Relaxed crystal structures

LiB2O2N (I-4m2), relaxed in r2SCAN:
{"group": "I-4m2", "cell": {"a": 2.543, "c": 12.367}, "sites": [["N", "2a", 0, 0, 0], ["B", "4f", 0, 0.5, 0.0731], ["O", "4e", 0, 0, 0.3604], ["Li", "2d", 0, 0.5, 0.75]]}

Li2B3ON3 (Pmm2), relaxed in r2SCAN:
{"group": "Pmm2", "cell": {"a": 2.566, "b": 2.645, "c": 8.396}, "sites": [["N", "1a", 0, 0, 0], ["B", "1c", 0.5, 0, 0.1037], ["N", "1d", 0.5, 0.5, 0.221], ["B", "1b", 0, 0.5, 0.3193], ["N", "1a", 0, 0, 0.4349], ["B", "1c", 0.5, 0, 0.5319], ["O", "1d", 0.5, 0.5, 0.6437], ["Li", "1a", 0, 0, 0.7546], ["Li", "1d", 0.5, 0.5, 0.9301]]}

Li2B3ON3 (Pm), relaxed in r2SCAN:
{"group": "Pm", "cell": {"a": 3.329, "b": 2.524, "c": 8.871, "beta": 92.39}, "sites": [["N", "1a", 0, 0, 0], ["B", "1b", 0.0384, 0.5, 0.0844], ["N", "1b", 0.1409, 0.5, 0.2458], ["B", "1a", 0.2023, 0, 0.3236], ["N", "1a", 0.331, 0, 0.482], ["B", "1b", 0.4012, 0.5, 0.5616], ["O", "1b", 0.5059, 0.5, 0.7115], ["Li", "1a", -0.0319, 0, 0.7511], ["Li", "1b", 0.5167, 0.5, 0.9195]]}

LiB2CN (Pnma), relaxed in r2SCAN:
{"group": "Pnma", "cell": {"a": 6.911, "b": 2.687, "c": 6.885}, "sites": [["Li", "4c", 0.257, 0.25, 0.3358], ["B", "4c", 0.1163, 0.25, 0.0584], ["B", "4c", 0.0412, 0.25, 0.6185], ["C", "4c", 0.349, 0.25, 0.05], ["N", "4c", 0.4798, 0.25, 0.6452]]}

Li2B3O4N (I-4m2), relaxed in r2SCAN:
{"group": "I-4m2", "cell": {"a": 2.539, "c": 21.132}, "sites": [["N", "2a", 0, 0, 0], ["B", "4f", 0, 0.5, 0.0428], ["B", "2c", 0, 0.5, 0.25], ["O", "4e", 0, 0, 0.4182], ["O", "4e", 0, 0, 0.2111], ["Li", "4f", 0, 0.5, 0.8536]]}

Li2B3O4N (Cmc21), relaxed in r2SCAN:
{"group": "Cmc2_1", "cell": {"a": 2.55, "b": 25.257, "c": 4.284}, "sites": [["B", "4a", 0, 0.0287, -0.0028], ["B", "4a", 0, 0.1776, 0.5], ["B", "4a", 0, 0.2358, 0.9734], ["O", "4a", 0, 0.0215, 0.3353], ["O", "4a", 0, 0.5599, 0.9177], ["O", "4a", 0, 0.6474, 0.4138], ["O", "4a", 0, 0.1829, 0.8398], ["N", "4a", 0, 0.2336, 0.3495], ["Li", "4a", 0, 0.5705, 0.4725], ["Li", "4a", 0, 0.6357, 0.9767]]}

Li2B3O4N (Cmc21), relaxed in r2SCAN:
{"group": "Cmc2_1", "cell": {"a": 2.532, "b": 24.77, "c": 4.27}, "sites": [["B", "4a", 0, 0.0292, 0.9941], ["B", "4a", 0, 0.6762, 0.497], ["B", "4a", 0, 0.7356, 0.969], ["O", "4a", 0, 0.0214, 0.331], ["O", "4a", 0, 0.5623, 0.9167], ["O", "4a", 0, 0.1441, 0.4113], ["O", "4a", 0, 0.6819, 0.8356], ["N", "4a", 0, 0.733, 0.3449], ["Li", "4a", 0, 0.5744, 0.4594], ["Li", "4a", 0, 0.1308, 0.9635]]}

BN (P63mc), relaxed in r2SCAN:
{"group": "P6_3mc", "cell": {"a": 2.544, "c": 4.208}, "sites": [["B", "2b", "1/3", "2/3", 0], ["N", "2b", "1/3", "2/3", 0.3746]]}

Li2B3O4N (Pm), relaxed in r2SCAN:
{"group": "Pm", "cell": {"a": 4.277, "b": 2.54, "c": 12.512, "beta": 90.03}, "sites": [["B", "1a", 0.994, 0, 0.0578], ["O", "1a", 0.3304, 0, 0.0429], ["O", "1b", 0.9153, 0.5, 0.1231], ["Li", "1b", 0.459, 0.5, 0.1473], ["Li", "1a", 0.9628, 0, 0.259], ["O", "1a", 0.4104, 0, 0.2856], ["B", "1b", 0.4964, 0.5, 0.3489], ["O", "1b", 0.8347, 0.5, 0.3598], ["N", "1b", 0.3444, 0.5, 0.4614], ["B", "1b", 0.9682, 0.5, 0.4662], ["B", "1a", 0.4919, 0, 0.942], ["O", "1a", 0.8305, 0, 0.9573], ["O", "1b", 0.4137, 0.5, 0.8787], ["Li", "1b", 0.9673, 0.5, 0.8576], ["Li", "1b", 0.4717, 0.5, 0.7257], ["O", "1b", 0.9093, 0.5, 0.7023], ["B", "1a", 0.9951, 0, 0.6411], ["O", "1a", 0.3353, 0, 0.6302], ["N", "1a", 0.8446, 0, 0.5281], ["B", "1a", 0.4689, 0, 0.5233]]}

Li3B4O6N (Cc), relaxed in r2SCAN:
{"group": "Cc", "cell": {"a": 9.011, "b": 4.654, "c": 9.214, "beta": 99.26}, "sites": [["B", "4a", 0, 0.9416, 0], ["B", "4a", 0.0475, 0.4113, 0.122], ["B", "4a", 0.9253, 0.4247, 0.8436], ["B", "4a", 0.7711, 0.3925, 0.5748], ["Li", "4a", 0.1086, 0.9341, 0.2872], ["Li", "4a", 0.2169, 0.4065, 0.4166], ["Li", "4a", 0.8244, 0.8959, 0.7123], ["N", "4a", 0.9329, 0.6106, 0.0057], ["O", "4a", -0.0091, 0.1163, 0.1278], ["O", "4a", 0.9129, 0.108, 0.875], ["O", "4a", 0.0625, 0.5326, 0.2738], ["O", "4a", 0.1607, 0.0716, 0.483], ["O", "4a", 0.6998, 0.1087, 0.5804], ["O", "4a", 0.7986, 0.5063, 0.732]]}

Li2B3O2N2F (Cmc21), relaxed in r2SCAN:
{"group": "Cmc2_1", "cell": {"a": 2.559, "b": 24.676, "c": 4.224}, "sites": [["B", "4a", 0, 0.0304, 0], ["N", "4a", 0, 0.0286, 0.3749], ["N", "4a", 0, 0.5612, 0.8738], ["B", "4a", 0, 0.5592, 0.4988], ["O", "4a", 0, 0.6133, 0.3658], ["B", "4a", 0, 0.6185, 0.0261], ["O", "4a", 0, 0.1508, 0.9384], ["Li", "4a", 0, 0.1649, 0.4865], ["F", "4a", 0, 0.724, 0.4623], ["Li", "4a", 0, 0.7205, 0.962]]}

Li2B3O4N (Cmc21), relaxed in r2SCANh:
{"group": "Cmc2_1", "cell": {"a": 2.525, "b": 24.701, "c": 4.26}, "sites": [["B", "4a", 0, 0.0292, 0.9941], ["B", "4a", 0, 0.6762, 0.4969], ["B", "4a", 0, 0.7356, 0.969], ["O", "4a", 0, 0.0214, 0.3311], ["O", "4a", 0, 0.5623, 0.9168], ["O", "4a", 0, 0.1441, 0.4115], ["O", "4a", 0, 0.6818, 0.8356], ["N", "4a", 0, 0.733, 0.3449], ["Li", "4a", 0, 0.5744, 0.4594], ["Li", "4a", 0, 0.1308, 0.9634]]}
